Relaxed crystal structures

GaV2O4 (I41/amd), relaxed in r2SCAN:
{"group": "I4_1/amd", "origin": 2, "cell": {"a": 5.932, "c": 8.296}, "sites": [["Ga", "4a", 0, 0.75, 0.125], ["V", "8d", 0, 0, 0.5], ["O", "16h", 0, 0.0066, 0.2528]]}

V2O(BO3) (Pnma), relaxed in r2SCAN:
{"group": "Pnma", "cell": {"a": 9.169, "b": 3.084, "c": 9.568}, "sites": [["V", "4c", 0.1162, 0.25, 0.5619], ["V", "4c", 0.1145, 0.25, 0.195], ["B", "4c", 0.1596, 0.25, 0.8767], ["O", "4c", 0.0125, 0.25, 0.873], ["O", "4c", 0.2373, 0.25, 0.7515], ["O", "4c", 0.2341, 0.25, 0.0025], ["O", "4c", 0.0145, 0.25, 0.3769]]}

GeV2O4 (Fd-3m), relaxed in r2SCAN:
{"group": "Fd-3m", "origin": 2, "cell": {"a": 8.399}, "sites": [["Ge", "8a", 0.125, 0.125, 0.125], ["V", "16d", 0.5, 0.5, 0.5], ["O", "32e", 0.2472, 0.2472, 0.2472]]}

CrV2O4 (I41/amd), relaxed in r2SCAN:
{"group": "I4_1/amd", "origin": 2, "cell": {"a": 6.268, "c": 7.42}, "sites": [["Cr", "4a", 0, 0.75, 0.125], ["V", "8d", 0, 0, 0.5], ["O", "16h", 0, 0.042, 0.2315]]}

SrV2O4 (Pmmn), relaxed in r2SCAN:
{"group": "Pmmn", "origin": 2, "cell": {"a": 11.761, "b": 5.93, "c": 5.08}, "sites": [["Sr", "2b", 0.75, 0.25, 0.3506], ["Sr", "2a", 0.25, 0.25, 0.0457], ["V", "4d", 0.5, 0.5, 0.5], ["V", "4f", 0.5087, 0.25, -0.0155], ["O", "4f", 0.4168, 0.25, 0.3265], ["O", "4f", 0.5985, 0.25, 0.669], ["O", "8g", 0.5966, 0.5061, 0.1702]]}

InV2O4 (I41/amd), relaxed in r2SCAN:
{"group": "I4_1/amd", "origin": 2, "cell": {"a": 6.042, "c": 8.945}, "sites": [["In", "4a", 0, 0.75, 0.125], ["V", "8d", 0, 0, 0.5], ["O", "16h", 0, 0.0193, 0.266]]}

FeV2O4 (Fd-3m), relaxed in r2SCAN:
{"group": "Fd-3m", "origin": 2, "cell": {"a": 8.377}, "sites": [["Fe", "8a", 0.125, 0.125, 0.125], ["V", "16d", 0.5, 0.5, 0.5], ["O", "32e", 0.2566, 0.2566, 0.2566]]}

SnV2O4 (P1), relaxed in r2SCAN:
{"group": "P1", "cell": {"a": 5.043, "b": 5.864, "c": 13.94, "alpha": 90.22, "beta": 94.18, "gamma": 90.39}, "sites": [["Sn", "1a", 0, 0, 0], ["Sn", "1a", 0.1061, 0.5046, 0.3691], ["Sn", "1a", 0.4023, 0.5219, 0.8684], ["Sn", "1a", 0.6718, 0.0234, 0.4973], ["V", "1a", 0.032, 0.518, 0.6757], ["V", "1a", 0.0502, 0.02, 0.6916], ["V", "1a", 0.0553, 0.5017, 0.1644], ["V", "1a", 0.0654, 0.0028, 0.2058], ["V", "1a", 0.5537, 0.2753, 0.6847], ["V", "1a", 0.5561, 0.2595, 0.1827], ["V", "1a", 0.5561, 0.7447, 0.1828], ["V", "1a", 0.5573, 0.7697, 0.683], ["O", "1a", 0.1918, 0.7704, 0.1035], ["O", "1a", 0.1926, 0.2338, 0.1031], ["O", "1a", 0.2357, 0.2848, 0.7656], ["O", "1a", 0.2358, 0.7569, 0.7619], ["O", "1a", 0.3651, 0.5165, 0.6142], ["O", "1a", 0.3805, 0.0263, 0.6038], ["O", "1a", 0.3889, 0.5026, 0.2611], ["O", "1a", 0.4222, 0.0024, 0.2572], ["O", "1a", 0.6845, 0.502, 0.105], ["O", "1a", 0.7205, 0.5145, 0.7687], ["O", "1a", 0.7323, 0.0016, 0.1109], ["O", "1a", 0.7331, 0.0168, 0.7567], ["O", "1a", 0.8544, 0.7876, 0.598], ["O", "1a", 0.8664, 0.2542, 0.6012], ["O", "1a", 0.9161, 0.2763, 0.2643], ["O", "1a", 0.9164, 0.7288, 0.2646]]}
